Relaxed surfaces of Sr3Hg2H4 (I4/mmm)

Miller indices refer to the conventional cell with roughly a = 4.1 Å, c = 22.3 Å. A slab's termination, or an adsorbate's site, needn't be the most stable one. Unless it was free, the lattice is the bulk crystal's, which may come from another functional.

A (105) slab (16 H, 8 Hg and 12 Sr atoms), relaxed in r2SCAN:
36
Lattice="4.0725 0 0 -2.0362 15.065 0 0 0 26.3871" pbc="T T F"
H 0 0.106 7.636
H 2.036 3.787 7.995
Sr 2.036 12.774 8.312
Sr 2.036 1.325 8.589
Hg 0 9.955 8.634
Sr 0 4.817 8.985
Hg 2.036 7.686 9
H 0 13.821 9.113
H 0 2.397 9.536
H 2.036 12.492 10.691
H 2.036 1.005 11.028
Sr 2.036 10.068 11.363
Hg 0 7.232 11.571
Sr 0 13.634 11.665
Hg 2.036 4.837 11.771
Sr 0 2.112 12.011
H 0 11.174 12.248
H 2.036 14.735 12.59
H 2.036 9.746 13.797
H 0 13.307 14.139
Sr 2.036 7.304 14.376
Hg 0 4.578 14.617
Sr 0 10.847 14.722
Hg 2.036 2.184 14.816
Sr 2.036 14.412 15.024
H 0 8.411 15.359
H 2.036 11.989 15.696
H 2.036 7.019 16.851
H 0 10.66 17.274
Hg 0 1.73 17.387
Sr 2.036 4.599 17.403
Sr 0 8.091 17.798
Hg 0 14.525 17.753
Sr 2.036 11.707 18.075
H 0 5.629 18.392
H 2.036 9.309 18.751

A (103) slab (12 H, 6 Hg and 9 Sr atoms), relaxed in r2SCAN:
27
Lattice="4.0725 0 0 -2.0362 12.6733 0 0 0 25.0737" pbc="T T F"
H 0 0.366 7.854
Hg 0 4.167 8.135
H 0 9.493 8.25
Sr 2.036 1.52 8.613
Sr 2.036 10.786 8.939
Sr 0 7.319 9.389
H 0 12.018 9.675
H 2.036 8.508 9.994
Hg 2.036 4.652 10.287
Hg 0 2.192 11.328
H 2.036 10.985 11.418
H 0 7.51 11.803
Sr 0 12.213 12.133
Sr 2.036 8.747 12.537
Sr 0 5.282 12.94
H 0 9.985 13.27
Hg 2.036 2.629 13.745
H 2.036 6.51 13.656
Hg 0 0.169 14.787
H 2.036 8.986 15.08
H 0 5.477 15.399
Sr 0 10.176 15.685
Sr 2.036 6.709 16.135
Sr 0 3.301 16.46
H 0 8.002 16.824
Hg 2.036 0.654 16.939
H 2.036 4.455 17.22

A (107) slab (20 H, 10 Hg and 15 Sr atoms), relaxed in r2SCAN:
45
Lattice="4.0725 0 0 -2.0362 18.0683 0 0 0 27.9323" pbc="T T F"
H 2.036 16.062 7.735
Hg 0 10.856 7.827
Sr 2.036 13.627 7.966
H 2.036 1.499 8.685
Sr 0 17.062 8.887
H 0 14.447 8.969
Sr 0 2.343 9.816
H 2.036 17.939 9.997
Hg 2.036 5.15 10.2
H 2.036 12.778 10.228
Hg 0 7.445 10.275
Sr 2.036 10.225 10.471
H 0 16.257 11.215
Sr 0 13.734 11.443
H 0 11.166 11.539
Sr 2.036 17.168 12.361
Hg 2.036 1.843 12.54
H 2.036 14.65 12.535
Hg 0 4.144 12.836
H 2.036 9.474 12.826
Sr 2.036 6.968 13.034
H 0 12.976 13.815
Sr 0 10.435 13.966
H 0 7.894 14.117
Sr 2.036 13.902 14.899
H 2.036 11.396 15.107
Hg 0 16.726 15.096
Hg 0 0.959 15.392
H 2.036 6.22 15.397
Sr 2.036 3.702 15.572
H 0 9.704 16.393
Sr 0 7.137 16.489
H 0 4.613 16.717
Sr 2.036 10.645 17.462
H 2.036 8.092 17.705
Hg 0 13.425 17.657
Hg 2.036 15.72 17.732
H 2.036 2.932 17.935
Sr 2.036 0.459 18.117
Sr 0 3.808 19.045
H 0 6.423 18.963
H 0 1.303 19.248
Sr 2.036 7.243 19.966
Hg 0 10.014 20.105
H 2.036 4.808 20.197

A (102) slab (24 H, 12 Hg and 18 Sr atoms), relaxed in r2SCAN:
54
Lattice="4.0725 0 0 0 23.6543 0 0 0 27.7722" pbc="T T F"
H 0 2.154 7.523
Sr 2.036 3.341 8.26
H 2.036 22.306 8.536
Sr 0 0.029 9.037
Hg 2.036 17.024 9.273
H 2.036 1.357 9.549
Hg 2.036 6.346 9.645
H 2.036 13.229 9.587
Sr 2.036 20.336 10.026
Sr 0 14.478 10.147
H 0 21.613 10.422
H 0 9.85 10.584
Hg 0 4.394 10.771
Sr 2.036 11.144 11.005
Hg 0 17.846 11.313
H 0 0.644 11.426
H 0 12.526 11.551
Sr 0 7.795 11.932
Sr 2.036 1.964 11.994
H 2.036 9.061 12.432
H 2.036 20.929 12.369
Hg 2.036 15.594 12.73
Sr 0 22.273 12.918
Hg 2.036 5.226 13.241
H 2.036 11.757 13.426
H 2.036 23.621 13.431
Sr 2.036 18.903 13.835
Sr 0 13.073 13.937
H 0 8.354 14.341
H 0 20.219 14.347
Hg 0 3.096 14.531
Sr 2.036 9.702 14.854
Hg 0 16.382 15.042
H 0 22.915 15.34
H 0 11.046 15.403
Sr 2.036 0.526 15.84
Sr 0 6.357 15.778
H 2.036 19.449 16.221
H 2.036 7.677 16.347
Hg 2.036 14.13 16.459
Sr 0 20.832 16.767
Hg 2.036 3.927 17.001
H 2.036 22.125 17.188
H 2.036 10.362 17.35
Sr 2.036 17.498 17.626
Sr 0 11.64 17.747
Hg 0 1.976 18.127
H 0 6.964 18.223
H 0 18.746 18.185
Hg 0 14.952 18.499
Sr 2.036 8.292 18.735
H 0 9.669 19.236
Sr 0 4.98 19.512
H 2.036 6.167 20.249
